Relaxed crystal structures

EuRu2 (Fd-3m), relaxed in r2SCAN:
{"group": "Fd-3m", "origin": 2, "cell": {"a": 7.614}, "sites": [["Eu", "8a", 0.125, 0.125, 0.125], ["Ru", "16d", 0.5, 0.5, 0.5]]}

EuPt3B (Fd-3m), relaxed in r2SCAN:
{"group": "Fd-3m", "origin": 2, "cell": {"a": 11.363}, "sites": [["Eu", "16d", 0.5, 0.5, 0.5], ["B", "16c", 0, 0, 0], ["Pt", "48f", 0.3165, 0.125, 0.125]]}

SrPt3B (Fd-3m), no spin, relaxed in r2SCAN:
{"group": "Fd-3m", "origin": 2, "cell": {"a": 11.462}, "sites": [["Sr", "16d", 0.5, 0.5, 0.5], ["B", "16c", 0, 0, 0], ["Pt", "48f", 0.3121, 0.125, 0.125]]}
